Relaxed structures from a DFT study of these cases:
- tricarbonyl(2,3-dimethylbutadiene)ruthenium adsorbed on a full inhibitor layer of butylphosphonic acid (bound by BuPO3H2 + OH* → PC4H10O3* + H2O; 3.4 per nm²) on amorphous SiO2 with 4.1 OH per nm²
- the reaction [C4H10O3P]* + Ru(dmbd)(CO)3 → [C4H10O3P]Ru(dmbd)(CO)2* + CO (Ru(dmbd)(CO)3 = tricarbonyl(2,3-dimethylbutadiene)ruthenium) at a full inhibitor layer of butylphosphonic acid (bound by BuPO3H2 + OH* → PC4H10O3* + H2O; 3.4 per nm²) on amorphous SiO2 with 4.1 OH per nm²
- the reaction Ru(dmbd)(CO)3 → Ru(dmbd)(CO)2* + CO (Ru(dmbd)(CO)3 = tricarbonyl(2,3-dimethylbutadiene)ruthenium) at a full inhibitor layer of butylphosphonic acid (bound by BuPO3H2 + OH* → PC4H10O3* + H2O; 3.4 per nm²) on amorphous SiO2 with 4.1 OH per nm²
- the reaction O-H* + Ru(dmbd)(CO)3 → O-Ru(CO)3(dmbd·H)* (Ru(dmbd)(CO)3 = tricarbonyl(2,3-dimethylbutadiene)ruthenium) at a full inhibitor layer of butylphosphonic acid (bound by BuPO3H2 + OH* → PC4H10O3* + H2O; 3.4 per nm²) on amorphous SiO2 with 4.1 OH per nm²
- tricarbonyl(2,3-dimethylbutadiene)ruthenium adsorbed on a full inhibitor layer of butylphosphonic acid (bound by BuPO3H2 + OH* → PC4H10O3* + H2O; 3.4 per nm²), less one molecule per cell, on amorphous SiO2 with 4.1 OH per nm²
- the reaction [C4H10O3P]* + Ru(dmbd)(CO)3 → [C4H10O3P]Ru(dmbd)(CO)2* + CO (Ru(dmbd)(CO)3 = tricarbonyl(2,3-dimethylbutadiene)ruthenium) at a full inhibitor layer of butylphosphonic acid (bound by BuPO3H2 + OH* → PC4H10O3* + H2O; 3.4 per nm²), less one molecule per cell, on amorphous SiO2 with 4.1 OH per nm²
- the reaction O-H* + Ru(dmbd)(CO)3 → O-Ru(CO)3(dmbd·H)* (Ru(dmbd)(CO)3 = tricarbonyl(2,3-dimethylbutadiene)ruthenium) at a full inhibitor layer of butylphosphonic acid (bound by BuPO3H2 + OH* → PC4H10O3* + H2O; 3.4 per nm²), less one molecule per cell, on amorphous SiO2 with 4.1 OH per nm²
- the reaction Ru(dmbd)(CO)3 → Ru(dmbd)(CO)2* + CO (Ru(dmbd)(CO)3 = tricarbonyl(2,3-dimethylbutadiene)ruthenium) at a full inhibitor layer of butylphosphonic acid (bound by BuPO3H2 + OH* → PC4H10O3* + H2O; 3.4 per nm²), less one molecule per cell, on amorphous SiO2 with 4.1 OH per nm²

They can include metastable forms and reference structures, such as a clean host or a free molecule. Learned potentials proposed many of the starting structures, and made any amorphous part.

A slab (C16H48O68P4Si29), relaxed in r2SCAN+rVV10 with the first 34 atoms held:
165
Lattice="12.0481 0 0 -0.1842 12.0409 0 0 0 30" pbc="T T F"
H 6.495 8.504 6
H 1.397 2.37 6.221
H 5.891 4.253 6.189
H 11.44 11.547 6.236
O 0.269 11.591 6.618
O 0.771 2.226 6.933
O 8.161 3.645 7.092
H 10.633 4.226 7.212
Si 6.606 3.958 7.436
Si 6.571 8.685 7.449
Si 0.771 0.764 7.654
O 7.192 10.182 7.744
H 2.94 4.14 7.884
Si 9.444 3.98 8.027
O 5.941 2.668 8.148
O 7.549 7.546 8.092
O 5.076 8.57 8.086
O 2.237 0.405 8.21
O 6.488 5.182 8.481
O 9.145 0.083 8.704
O 11.695 0.874 8.784
O 9.067 5.368 8.81
O 3.884 10.753 8.875
O 9.703 2.679 8.951
Si 7.654 6.183 8.968
Si 7.948 10.878 9.001
Si 3.326 0.06 9.346
Si 10.2 1.178 9.301
Si 4.285 9.267 9.312
O 8.806 9.659 9.647
O 2.968 8.441 9.835
O 6.863 11.426 10.101
O 5.329 9.28 10.562
O 2.308 11.819 10.685
Si 3.009 4.297 9.334
O 3.017 5.893 9.489
O 4.472 1.162 9.657
Si 5.362 2.514 9.665
O 4.378 3.744 9.987
O 1.794 3.606 10.154
O 7.3 6.477 10.511
Si 2.844 7.029 10.591
O 6.53 2.62 10.794
O 10.346 1.1 10.901
Si 9.184 9.487 11.216
O 1.407 6.816 11.307
O 10.665 10.03 11.465
O 11.722 3.282 11.554
O 4.128 7.042 11.614
Si 1.289 3.322 11.673
O 9.011 7.976 11.742
Si 7.09 11.497 11.711
O 9.033 3.168 11.77
Si 10.448 2.364 11.924
Si 4.978 8.417 11.922
O 7.964 0.859 12.037
Si 7.599 2.432 12
Si 7.686 7.069 11.953
Si 1.998 0.304 12.129
O 8.146 10.348 12.108
O 1.965 1.935 12.208
O 0.304 11.848 12.325
O 6.4 7.919 12.529
O 1.678 4.587 12.644
O 5.847 11.346 12.736
Si 1.145 6.122 12.76
Si 11.428 10.617 12.759
O 3.996 9.263 12.881
O 8.038 5.903 12.985
O 11.664 6.153 13.325
O 0.295 9.379 13.251
O 2.718 11.613 13.261
O 10.756 1.799 13.396
H 5.021 5.962 13.374
O 7.064 2.748 13.493
O 1.902 7.169 13.767
O 10.367 11.212 13.854
O 5.143 5.282 14.049
Si 3.349 10.293 13.964
Si 1.114 8.496 14.333
Si 5.932 11.313 14.399
Si 10.298 0.683 14.455
O 9.197 4.15 14.54
Si 8.518 5.594 14.498
H 7.94 10.31 14.465
O 8.755 0.973 14.796
Si 7.399 1.871 14.835
Si 11.254 6.517 14.877
H 5.577 8.026 14.945
O 2.26 9.494 14.883
O 7.079 10.29 14.892
O 4.529 10.742 14.949
O 6.226 0.771 14.962
O 9.653 6.681 14.989
O -0.034 7.9 15.32
H 9.612 3.888 15.425
P 5.62 5.737 15.492
O 7.211 5.819 15.456
H 4.027 7.458 15.583
C 5.11 7.434 15.737
O 11.231 0.824 15.767
O 11.884 5.373 15.841
O 7.384 2.838 16.127
O 5.133 4.786 16.502
H 11.34 10.1 16.609
H 0.825 10.974 16.696
O 10.276 3.641 16.769
O 0.774 3.403 16.965
P 11.582 4.324 16.993
H 5.251 9.11 17.037
C 5.473 8.041 17.098
C -0.119 10.792 17.219
P 11.273 0.325 17.283
H 6.554 7.971 17.257
H 0.536 2.499 17.418
H 5.186 3.308 17.372
P 7.146 2.626 17.691
O 9.647 12.022 17.714
O 5.589 2.537 17.847
H 9.09 0.664 17.909
H 7.174 4.961 17.862
H 0.549 8.215 17.895
H 3.66 7.379 18.042
O 12.022 1.324 18.092
H 1.978 9.213 18.064
O 7.825 1.419 18.214
H 8.743 4.251 18.23
C 4.727 7.441 18.286
C 7.673 4.166 18.42
C 11.611 5.252 18.524
H 10.837 6.027 18.479
H 5.051 6.411 18.452
C 1.025 8.958 18.543
H 0.531 5.759 18.583
C 0.153 10.207 18.605
H 11.251 9.971 19.093
H 0.644 10.964 19.223
H 4.5 9.273 19.427
C 4.92 8.272 19.547
H 0.061 3.504 19.689
H 10.408 3.88 19.674
C 11.401 4.336 19.732
H 7.254 6.425 19.832
H 5.98 8.393 19.782
C 7.35 4.286 19.907
H 1.905 7.475 19.869
C 1.277 8.366 19.921
H 6.279 4.134 20.07
H 8.828 5.8 20.266
C 7.755 5.659 20.432
H 4.439 7.808 20.41
H 0.338 8.085 20.402
H 7.866 3.501 20.469
H 1.78 9.086 20.57
C 11.555 5.063 21.061
H 10.91 5.948 21.075
H 0.532 5.434 21.153
C 7.426 5.862 21.903
H 6.354 5.758 22.081
H 10.189 3.803 22.17
C 11.219 4.161 22.239
H 7.725 6.854 22.244
H 11.869 3.285 22.256
H 7.937 5.126 22.527
H 11.33 4.682 23.19

A slab (C25H58O71P4RuSi29), relaxed in r2SCAN+rVV10 with the first 34 atoms held:
188
Lattice="12.0481 0 0 -0.1842 12.0409 0 0 0 32.5" pbc="T T F"
H 6.495 8.504 6
H 1.397 2.37 6.221
H 5.891 4.253 6.189
H 11.44 11.547 6.236
O 0.269 11.591 6.618
O 0.771 2.226 6.933
O 8.161 3.645 7.092
H 10.633 4.226 7.212
Si 6.606 3.958 7.436
Si 6.571 8.685 7.449
Si 0.771 0.764 7.654
O 7.192 10.182 7.744
H 2.94 4.14 7.884
Si 9.444 3.98 8.027
O 5.941 2.668 8.148
O 7.549 7.546 8.092
O 5.076 8.57 8.086
O 2.237 0.405 8.21
O 6.488 5.182 8.481
O 9.145 0.083 8.704
O 11.695 0.874 8.784
O 9.067 5.368 8.81
O 3.884 10.753 8.875
O 9.703 2.679 8.951
Si 7.654 6.183 8.968
Si 7.948 10.878 9.001
Si 3.326 0.06 9.347
Si 10.2 1.178 9.301
Si 4.285 9.267 9.312
O 8.806 9.659 9.647
O 2.968 8.441 9.835
O 6.863 11.426 10.101
O 5.329 9.28 10.562
O 2.308 11.819 10.685
Si 3.003 4.291 9.338
O 2.99 5.887 9.503
O 4.47 1.165 9.654
Si 5.367 2.514 9.677
O 4.381 3.749 9.987
O 1.793 3.594 10.163
O 7.309 6.473 10.51
Si 2.834 7.033 10.595
O 6.506 2.603 10.846
O 10.328 1.09 10.901
Si 9.213 9.49 11.201
O 1.402 6.829 11.33
O 10.697 10.037 11.423
O 11.71 3.266 11.557
O 4.142 7.031 11.598
Si 1.279 3.308 11.679
O 9.05 7.981 11.717
Si 7.091 11.48 11.708
O 9.01 3.15 11.787
Si 10.43 2.352 11.926
Si 7.731 7.063 11.943
Si 5.008 8.41 11.925
Si 2.018 0.296 12.142
O 7.937 0.842 12.095
Si 7.579 2.418 12.06
O 8.175 10.351 12.095
O 1.967 1.929 12.216
O 0.324 11.839 12.352
O 6.457 7.947 12.503
O 1.651 4.589 12.644
Si 11.431 10.607 12.742
O 5.839 11.269 12.704
H 4.792 5.787 12.824
Si 1.113 6.121 12.773
O 8.225 5.897 12.923
O 3.982 9.218 12.872
O 0.275 9.356 13.246
O 2.757 11.592 13.248
O 5.556 5.418 13.302
O 10.736 1.775 13.39
O 11.635 6.154 13.356
O 7.109 2.734 13.584
O 1.873 7.154 13.793
O 10.325 11.185 13.799
Si 3.362 10.267 13.962
H 7.866 10.097 14.112
Si 1.095 8.497 14.344
Si 10.313 0.643 14.443
Si 8.567 5.514 14.448
Si 5.97 11.224 14.366
O 9.275 4.084 14.564
O 7.178 10.23 14.774
O 6.284 0.677 14.919
O 8.826 1.005 14.93
Si 7.409 1.82 14.923
P 5.575 5.541 14.875
Si 11.239 6.525 14.913
O 2.249 9.492 14.878
O 4.576 10.646 14.931
H 4.011 7.318 14.975
O 9.63 6.615 15.062
H 5.683 7.896 15.063
O 7.126 5.582 15.233
O -0.062 7.919 15.339
H 9.742 3.826 15.407
C 4.989 7.133 15.427
O 4.861 4.406 15.498
O 11.388 0.682 15.656
O 11.899 5.403 15.879
O 3.464 1.049 16.184
O 7.299 2.705 16.271
O 1.086 3.42 16.577
O 10.562 3.439 16.738
H 5.14 3.923 16.815
P 11.844 4.206 16.901
H 0.144 10.37 16.878
H 1.082 2.475 16.984
C 4.887 7.155 16.966
C 4.156 0.824 17.083
H 3.192 5.822 17.079
H 2.785 7.535 17.134
H 5.691 10.151 17.107
H 10.441 10.35 17.104
P 11.562 0.478 17.217
H 5.152 8.154 17.319
H 7.203 11.154 17.266
H 5.632 6.481 17.404
H 8.268 4.8 17.545
C 3.504 6.787 17.494
C 11.377 10.762 17.497
H 10.123 1.955 17.61
O 0.75 1.162 17.665
O 5.452 3.597 17.741
C 6.27 10.832 17.72
P 6.844 2.927 17.791
O 10.223 1.005 17.86
H 3.873 9.884 18.038
C 7.998 4.166 18.395
C -0.061 4.924 18.528
H 0.827 5.565 18.521
H 0.46 8.479 18.483
Ru 5.092 0.265 18.601
O 6.869 1.692 18.618
H 8.912 3.659 18.713
H 11.116 5.567 18.694
H 10.774 8.389 18.736
C 3.898 10.493 18.941
C 3.494 6.74 19.017
H 8.684 6.703 19.033
C 11.592 10.365 18.957
C 11.693 8.852 19.116
C 6.311 10.639 19.146
H 6.482 5.466 19.199
H 0.457 10.839 19.328
H 0.907 3.196 19.399
H 4.1 5.908 19.381
H 2.486 6.612 19.417
H 3.894 7.667 19.435
H 8.16 11.656 19.436
C 7.429 5.028 19.523
H 2.942 10.5 19.459
H 11.215 3.204 19.591
C 0.055 3.847 19.613
H 10.766 10.746 19.567
C 3.987 1.279 19.726
H 8.235 9.911 19.687
C 5.075 10.449 19.805
C 8.384 6.145 19.929
C 7.622 10.803 19.857
H 9.3 5.71 20.345
O 3.272 1.887 20.402
H 7.196 4.407 20.391
H 6.887 7.601 20.504
C -0.121 8.436 20.56
H -0.067 7.351 20.662
C 7.757 7.1 20.937
H 0.816 8.853 20.939
H 7.521 10.952 20.929
C 0.214 4.435 21.01
H 1.114 5.059 21.034
H 11.418 5.099 21.228
H 11.121 8.793 21.207
H 8.461 7.871 21.253
C 4.923 10.26 21.284
H 4.911 9.191 21.526
H 3.972 10.676 21.62
C 6.509 1.48 21.786
H 7.424 6.564 21.828
O 6.237 2.572 21.852
H 1.157 2.693 21.875
H 5.719 10.726 21.861
H 11.453 2.737 22.083
C 0.309 3.349 22.072
H 0.434 3.777 23.068

A slab (C24H58O70P4RuSi29), relaxed in r2SCAN+rVV10 with the first 34 atoms held:
186
Lattice="12.0481 0 0 -0.1842 12.0409 0 0 0 32.5" pbc="T T F"
H 6.495 8.504 6
H 1.397 2.37 6.221
H 5.891 4.253 6.189
H 11.44 11.547 6.236
O 0.269 11.591 6.618
O 0.771 2.226 6.933
O 8.161 3.645 7.092
H 10.633 4.226 7.212
Si 6.606 3.958 7.436
Si 6.571 8.685 7.449
Si 0.771 0.764 7.654
O 7.192 10.182 7.744
H 2.94 4.14 7.884
Si 9.444 3.98 8.027
O 5.941 2.668 8.148
O 7.549 7.546 8.092
O 5.076 8.57 8.086
O 2.237 0.405 8.21
O 6.488 5.182 8.481
O 9.145 0.083 8.704
O 11.695 0.874 8.784
O 9.067 5.368 8.81
O 3.884 10.753 8.875
O 9.703 2.679 8.951
Si 7.654 6.183 8.968
Si 7.948 10.878 9.001
Si 3.326 0.06 9.347
Si 10.2 1.178 9.301
Si 4.285 9.267 9.312
O 8.806 9.659 9.647
O 2.968 8.441 9.835
O 6.863 11.426 10.101
O 5.329 9.28 10.562
O 2.308 11.819 10.685
Si 3.003 4.291 9.338
O 2.986 5.887 9.503
O 4.47 1.166 9.654
Si 5.366 2.515 9.676
O 4.381 3.751 9.986
O 1.795 3.592 10.163
O 7.311 6.472 10.511
Si 2.834 7.034 10.596
O 6.507 2.604 10.842
O 10.328 1.09 10.9
Si 9.215 9.49 11.201
O 1.403 6.83 11.335
O 10.699 10.038 11.424
O 11.712 3.267 11.556
O 4.144 7.03 11.596
Si 1.281 3.308 11.68
O 9.051 7.981 11.716
Si 7.092 11.48 11.708
O 9.012 3.151 11.783
Si 10.432 2.354 11.924
Si 7.732 7.064 11.944
Si 5.009 8.409 11.924
Si 2.019 0.295 12.143
O 7.936 0.843 12.094
Si 7.58 2.419 12.056
O 8.179 10.352 12.096
O 1.968 1.928 12.217
O 0.325 11.838 12.354
O 6.46 7.95 12.502
O 1.654 4.588 12.645
Si 11.432 10.607 12.744
O 5.843 11.264 12.706
H 4.786 5.789 12.832
Si 1.115 6.12 12.777
O 8.226 5.9 12.926
O 3.982 9.212 12.874
O 0.274 9.355 13.248
O 2.76 11.587 13.243
O 5.559 5.434 13.306
O 10.738 1.777 13.388
O 11.638 6.15 13.365
O 7.108 2.738 13.577
O 1.874 7.154 13.798
O 10.327 11.186 13.801
Si 3.364 10.264 13.962
H 7.876 10.107 14.13
Si 1.095 8.498 14.346
Si 10.313 0.646 14.441
Si 5.971 11.224 14.369
Si 8.569 5.514 14.45
O 9.28 4.085 14.564
O 7.182 10.238 14.786
O 6.282 0.68 14.914
O 8.824 1.008 14.926
Si 7.407 1.823 14.916
P 5.577 5.538 14.881
Si 11.239 6.526 14.921
O 2.25 9.492 14.879
O 4.579 10.642 14.929
H 4.007 7.306 15.018
O 9.63 6.615 15.069
H 5.676 7.892 15.099
O 7.128 5.576 15.237
O -0.06 7.92 15.343
H 9.739 3.828 15.412
O 4.86 4.395 15.486
C 4.991 7.12 15.458
O 11.386 0.692 15.656
O 11.896 5.409 15.895
O 3.379 1.026 16.113
O 7.295 2.715 16.259
O 1.075 3.417 16.577
O 10.551 3.452 16.756
H 5.127 3.912 16.801
P 11.84 4.209 16.913
H 0.16 10.375 16.917
C 4.078 0.804 17.008
H 1.072 2.473 16.986
C 4.902 7.115 17
H 10.446 10.351 17.044
H 3.178 5.821 17.113
P 11.553 0.481 17.217
H 2.812 7.544 17.177
H 5.608 10.073 17.156
H 7.127 11.065 17.306
H 5.629 6.41 17.421
H 5.198 8.099 17.37
C 3.514 6.777 17.531
C 11.358 10.764 17.489
H 10.116 1.96 17.607
H 8.221 4.787 17.633
O 0.739 1.161 17.674
O 5.437 3.588 17.73
P 6.817 2.892 17.778
C 6.182 10.772 17.753
O 10.212 1.008 17.855
H 3.765 9.869 18.056
C 7.972 4.094 18.443
Ru 5.004 0.263 18.542
C -0.047 4.922 18.541
H 0.837 5.567 18.523
H 0.351 8.464 18.536
O 6.813 1.629 18.56
H 8.895 3.576 18.712
H 11.128 5.56 18.722
H 10.652 8.401 18.69
C 3.772 10.518 18.93
C 11.485 10.363 18.959
C 3.508 6.726 19.054
C 11.555 8.849 19.122
H 8.649 6.579 19.229
C 6.182 10.656 19.188
H 0.93 3.185 19.384
H 6.46 5.325 19.357
H 4.089 5.874 19.414
H 2.803 10.56 19.422
H 0.334 10.825 19.383
H 8.079 11.596 19.409
H 2.498 6.63 19.457
H 3.94 7.639 19.471
H 10.631 10.755 19.521
C 3.94 1.347 19.638
H 11.245 3.212 19.632
C 0.092 3.845 19.624
C 7.414 4.87 19.636
C 4.926 10.51 19.823
C 7.467 10.861 19.934
H 8.029 9.92 19.966
C 8.373 5.963 20.095
O 3.263 2.01 20.302
H 7.199 4.186 20.462
H 9.301 5.503 20.456
C 11.699 8.433 20.578
H 11.717 7.347 20.686
H 6.878 7.356 20.812
C 0.306 4.435 21.013
H 1.203 5.063 20.999
H 0.576 8.826 21.006
H 7.325 11.204 20.958
C 7.774 6.848 21.179
H 10.869 8.815 21.177
H 11.517 5.096 21.266
C 4.736 10.416 21.307
H 8.479 7.613 21.508
H 4.727 9.366 21.622
H 3.774 10.846 21.59
H 1.303 2.709 21.848
H 5.515 10.924 21.874
H 11.606 2.725 22.114
C 0.452 3.352 22.073
H 7.487 6.259 22.053
H 0.603 3.783 23.064

A slab (C25H58O71P4RuSi29), relaxed in r2SCAN+rVV10 with the first 34 atoms held:
188
Lattice="12.0481 0 0 -0.1842 12.0409 0 0 0 32.5" pbc="T T F"
H 6.495 8.504 6
H 1.397 2.37 6.221
H 5.891 4.253 6.189
H 11.44 11.547 6.236
O 0.269 11.591 6.618
O 0.771 2.226 6.933
O 8.161 3.645 7.092
H 10.633 4.226 7.212
Si 6.606 3.958 7.436
Si 6.571 8.685 7.449
Si 0.771 0.764 7.654
O 7.192 10.182 7.744
H 2.94 4.14 7.884
Si 9.444 3.98 8.027
O 5.941 2.668 8.148
O 7.549 7.546 8.092
O 5.076 8.57 8.086
O 2.237 0.405 8.21
O 6.488 5.182 8.481
O 9.145 0.083 8.704
O 11.695 0.874 8.784
O 9.067 5.368 8.81
O 3.884 10.753 8.875
O 9.703 2.679 8.951
Si 7.654 6.183 8.968
Si 7.948 10.878 9.001
Si 3.326 0.06 9.347
Si 10.2 1.178 9.301
Si 4.285 9.267 9.312
O 8.806 9.659 9.647
O 2.968 8.441 9.835
O 6.863 11.426 10.101
O 5.329 9.28 10.562
O 2.308 11.819 10.685
Si 3.002 4.296 9.33
O 2.996 5.892 9.459
O 4.47 1.165 9.66
Si 5.353 2.52 9.657
O 4.373 3.749 9.988
O 1.796 3.589 10.152
O 7.321 6.457 10.52
Si 2.854 7.021 10.573
O 6.538 2.644 10.768
O 10.335 1.099 10.907
Si 9.186 9.487 11.221
O 1.414 6.798 11.29
O 10.661 10.038 11.503
O 11.731 3.268 11.558
O 4.146 7.022 11.564
Si 1.3 3.308 11.673
O 9.014 7.977 11.743
Si 7.081 11.494 11.706
O 9.04 3.164 11.795
Si 10.458 2.357 11.938
Si 4.984 8.382 11.913
Si 7.592 2.449 11.976
Si 7.689 7.064 11.963
Si 2.006 0.287 12.137
O 7.919 0.874 12.056
O 8.159 10.369 12.109
O 1.972 1.92 12.215
O 0.313 11.83 12.355
O 6.424 7.942 12.514
O 1.698 4.573 12.638
Si 1.17 6.112 12.745
O 5.832 11.319 12.712
Si 11.415 10.62 12.804
O 3.991 9.232 12.863
O 8.053 5.908 13.012
O 11.693 6.139 13.32
O 0.245 9.37 13.331
O 2.737 11.59 13.255
O 10.775 1.805 13.418
O 6.995 2.818 13.452
O 1.921 7.168 13.743
H 5.668 4.39 13.811
O 10.364 11.248 13.902
O 5.309 5.263 14.044
Si 3.365 10.26 13.951
Si 1.128 8.471 14.351
H 7.96 10.354 14.406
Si 5.928 11.315 14.37
Si 10.259 0.72 14.482
Si 8.549 5.609 14.523
O 9.185 4.137 14.591
O 8.703 1.041 14.742
Si 7.334 1.905 14.788
O 6.166 0.8 14.875
Si 11.294 6.477 14.877
O 2.281 9.468 14.877
O 7.126 10.366 14.885
O 4.551 10.706 14.931
O 9.698 6.686 14.977
H 5.75 8.051 14.955
H 4.108 7.417 15.148
O 0.032 7.829 15.369
H 9.524 3.927 15.517
P 5.687 5.748 15.508
O 7.279 5.819 15.532
C 5.111 7.429 15.586
O 11.861 5.258 15.79
O 11.068 0.887 15.882
O 7.254 2.866 16.085
H 1.904 11.734 16.061
H 11.51 10.38 16.219
O 5.146 4.913 16.597
O 10.082 3.896 16.98
C 5.074 7.966 17.021
H 7.07 8.764 16.991
H 4.564 8.931 16.993
O 0.534 3.343 17.124
P 11.468 4.429 17.088
H 4.187 0.339 17.225
H 4.977 3.4 17.248
C 1.909 11.792 17.155
P 10.926 0.247 17.346
C 11.598 10.713 17.259
H 1.705 0.74 17.411
H 1.43 9.727 17.503
H 3.717 10.663 17.52
O 9.265 11.887 17.539
H 0.209 2.521 17.593
O 5.279 2.519 17.604
P 6.841 2.501 17.591
H 10.497 7.134 17.601
H 4.465 7.3 17.638
H 8.651 0.484 17.708
H 6.954 7.185 17.749
C 6.449 8.154 17.656
C 1.005 10.71 17.734
C 3.327 11.667 17.694
H 11.005 10.011 17.85
O 7.373 1.166 17.972
H 7.224 4.777 17.982
O 11.498 1.235 18.313
H 0.661 5.975 18.352
C 11.707 5.546 18.46
H 8.512 3.777 18.627
C 7.427 3.874 18.562
C 10.634 6.635 18.566
H 9.674 6.167 18.808
H 1.013 10.789 18.822
H 3.347 11.848 18.77
C 6.354 8.814 19.024
H 5.866 9.79 18.954
H 11.893 8.213 19.309
H 11.727 4.919 19.355
H 7.342 8.97 19.46
C 10.978 7.693 19.615
H 10.18 8.444 19.621
H 5.776 8.2 19.72
H 5.681 4.043 19.821
H 8.742 1.323 19.898
O 2.376 3.768 19.925
C 6.766 3.966 19.938
C 2.64 8.059 19.906
C 1.58 2.934 20.001
H 10.011 3.291 19.964
H 7.147 6.074 20.108
Ru 0.295 1.648 20.477
H 6.955 3.052 20.511
H 9.167 11.884 20.635
C 1.506 0.242 20.725
C 7.281 5.172 20.717
C 9.119 0.892 20.822
C 10.612 2.967 20.808
H 8.361 5.061 20.874
O 3.063 7.958 20.944
C 11.156 7.134 21.02
H -0.047 6.444 21.078
O 2.048 11.453 21.073
C 10.289 1.669 21.342
H 10.262 6.593 21.342
H 10.905 3.77 21.479
H 8.301 0.92 21.551
H 11.34 7.934 21.739
H 5.499 5.466 21.915
C 6.576 5.345 22.055
C 11.196 1.117 22.275
H 10.305 11.107 22.261
C 0.312 1.942 22.559
H 6.943 6.222 22.591
H 6.73 4.473 22.694
H 0.17 2.987 22.819
C 10.835 11.809 22.904
H 1.094 1.47 23.147
H 11.802 11.379 23.165
H 10.26 11.904 23.832

A slab (C24H58O70P4RuSi29), relaxed in r2SCAN+rVV10 with the first 34 atoms held:
186
Lattice="12.0481 0 0 -0.1842 12.0409 0 0 0 32.5" pbc="T T F"
H 6.495 8.504 6
H 1.397 2.37 6.221
H 5.891 4.253 6.189
H 11.44 11.547 6.236
O 0.269 11.591 6.618
O 0.771 2.226 6.933
O 8.161 3.645 7.092
H 10.633 4.226 7.212
Si 6.606 3.958 7.436
Si 6.571 8.685 7.449
Si 0.771 0.764 7.654
O 7.192 10.182 7.744
H 2.94 4.14 7.884
Si 9.444 3.98 8.027
O 5.941 2.668 8.148
O 7.549 7.546 8.092
O 5.076 8.57 8.086
O 2.237 0.405 8.21
O 6.488 5.182 8.481
O 9.145 0.083 8.704
O 11.695 0.874 8.784
O 9.067 5.368 8.81
O 3.884 10.753 8.875
O 9.703 2.679 8.951
Si 7.654 6.183 8.968
Si 7.948 10.878 9.001
Si 3.326 0.06 9.347
Si 10.2 1.178 9.301
Si 4.285 9.267 9.312
O 8.806 9.659 9.647
O 2.968 8.441 9.835
O 6.863 11.426 10.101
O 5.329 9.28 10.562
O 2.308 11.819 10.685
Si 3.003 4.297 9.33
O 3 5.892 9.459
O 4.471 1.164 9.66
Si 5.354 2.519 9.658
O 4.373 3.747 9.988
O 1.794 3.593 10.151
O 7.319 6.458 10.519
Si 2.853 7.021 10.573
O 6.535 2.641 10.775
O 10.334 1.098 10.907
Si 9.186 9.486 11.219
O 1.41 6.799 11.284
O 10.661 10.041 11.492
O 11.727 3.268 11.555
O 4.141 7.023 11.569
Si 1.296 3.311 11.671
O 9.014 7.976 11.741
Si 7.083 11.489 11.708
O 9.037 3.161 11.801
Si 10.457 2.355 11.938
Si 4.982 8.383 11.913
Si 7.593 2.441 11.981
Si 7.687 7.066 11.963
Si 2.006 0.291 12.136
O 7.924 0.868 12.056
O 8.161 10.366 12.109
O 1.968 1.924 12.213
O 0.315 11.83 12.353
O 6.42 7.941 12.517
O 1.686 4.576 12.637
Si 1.159 6.115 12.737
O 5.838 11.315 12.72
Si 11.418 10.616 12.794
O 3.983 9.239 12.852
O 8.056 5.913 13.013
O 11.68 6.152 13.309
O 0.246 9.362 13.311
O 2.74 11.601 13.256
O 10.777 1.802 13.417
O 7.001 2.799 13.464
O 1.915 7.166 13.738
H 5.757 4.306 13.8
Si 3.362 10.265 13.945
O 10.372 11.239 13.898
O 5.351 5.166 14.008
Si 1.125 8.472 14.341
Si 5.932 11.299 14.378
Si 10.271 0.711 14.48
Si 8.537 5.628 14.531
H 7.968 10.344 14.454
O 9.168 4.154 14.603
O 8.715 1.021 14.747
Si 7.347 1.886 14.8
O 6.179 0.782 14.893
Si 11.287 6.485 14.869
H 4.088 7.286 14.851
O 2.271 9.475 14.866
O 7.115 10.337 14.898
O 4.549 10.696 14.929
O 9.693 6.698 14.984
H 5.677 8.04 15.057
O 0.029 7.836 15.362
H 9.513 3.942 15.526
P 5.669 5.696 15.469
O 7.256 5.859 15.525
C 4.966 7.337 15.5
O 11.865 5.262 15.768
O 11.093 0.876 15.874
O 7.284 2.849 16.096
H 1.968 11.76 16.088
H 11.624 10.402 16.186
O 5.157 4.846 16.56
H 3.948 8.658 16.84
C 4.572 7.765 16.918
O 10.098 3.905 16.981
O 0.546 3.328 17.066
P 11.491 4.425 17.066
C 11.679 10.707 17.236
C 1.989 11.789 17.184
P 10.984 0.231 17.338
H 4.259 0.344 17.264
H 5.024 3.356 17.266
H 3.956 6.98 17.367
H 6.317 8.916 17.422
H 3.816 10.652 17.449
H 1.798 0.733 17.471
H 0.233 2.509 17.549
H 1.502 9.722 17.516
O 5.338 2.488 17.643
P 6.9 2.491 17.612
H 10.613 7.167 17.62
O 9.33 11.854 17.553
H 8.723 0.459 17.723
C 1.075 10.705 17.746
C 3.414 11.636 17.695
H 6.457 7.212 17.812
C 5.762 8.061 17.824
H 11.078 9.982 17.791
O 7.459 1.17 17.998
H 7.193 4.78 18.008
O 11.558 1.227 18.295
H 0.738 5.924 18.33
C 11.771 5.524 18.443
H 8.557 3.835 18.581
C 7.467 3.882 18.567
C 10.734 6.642 18.574
H 9.759 6.199 18.806
H 1.06 10.781 18.834
H 3.449 11.75 18.78
H 11.785 4.888 19.333
C 5.325 8.336 19.256
H 4.631 9.178 19.301
H 0.001 8.15 19.367
C 11.108 7.663 19.649
H 4.818 7.464 19.679
H 10.343 8.446 19.661
O 2.446 3.808 19.827
H 8.828 1.255 19.923
C 1.648 2.977 19.927
H 10.045 3.259 19.917
H 5.78 3.974 19.915
H 6.175 8.573 19.897
C 6.872 3.926 19.975
H 7.182 6.04 20.186
Ru 0.376 1.694 20.446
H 7.116 3.005 20.515
C 1.617 0.317 20.708
H 9.312 11.856 20.692
C 10.664 2.977 20.763
C 7.398 5.127 20.752
H 8.489 5.053 20.822
C 9.229 0.86 20.853
C 11.242 7.065 21.044
H 0.013 6.346 21.099
O 2.181 11.551 21.063
C 10.381 1.686 21.338
H 10.323 6.55 21.337
H 10.938 3.805 21.41
H 8.42 0.88 21.591
H 11.441 7.841 21.784
C 6.797 5.228 22.146
H 5.71 5.319 22.097
C 11.314 1.185 22.274
H 10.465 11.161 22.337
C 0.414 2.044 22.518
H 0.251 3.093 22.75
H 7.029 4.338 22.735
H 7.182 6.095 22.686
C 10.996 11.892 22.945
H 1.215 1.607 23.107
H -0.07 11.488 23.193
H 10.444 12.004 23.884
